Relaxed surfaces of SbGaO3 (R-3)

Miller indices refer to the conventional cell with roughly a = 5.1 Å, c = 20.0 Å. A slab's termination, or an adsorbate's site, needn't be the most stable one. Unless it was free, the lattice is the bulk crystal's, which may come from another functional.

A (0001) slab (4 Ga, 12 O and 4 Sb atoms), relaxed in r2SCAN:
20
Lattice="5.0183 0 0 -2.5091 4.3459 0 0 0 25.4948" pbc="T T F"
Sb 0 0 7.14
O -0.867 1.503 8.086
O 1.641 2.844 8.086
O -0.774 4.345 8.086
Ga 2.509 1.449 9.173
Ga 0 2.897 9.175
O 3.283 0.001 10.263
O 0.868 1.502 10.263
O 3.376 2.843 10.263
Sb 0 0 11.208
Sb 0 2.897 14.286
O 1.642 0.055 15.232
O 4.15 1.395 15.232
O 1.735 2.896 15.232
Ga 0 0 16.32
Ga 2.509 1.449 16.322
O 3.378 0.054 17.409
O 0.867 1.394 17.409
O 3.283 2.898 17.409
Sb 0 2.897 18.355
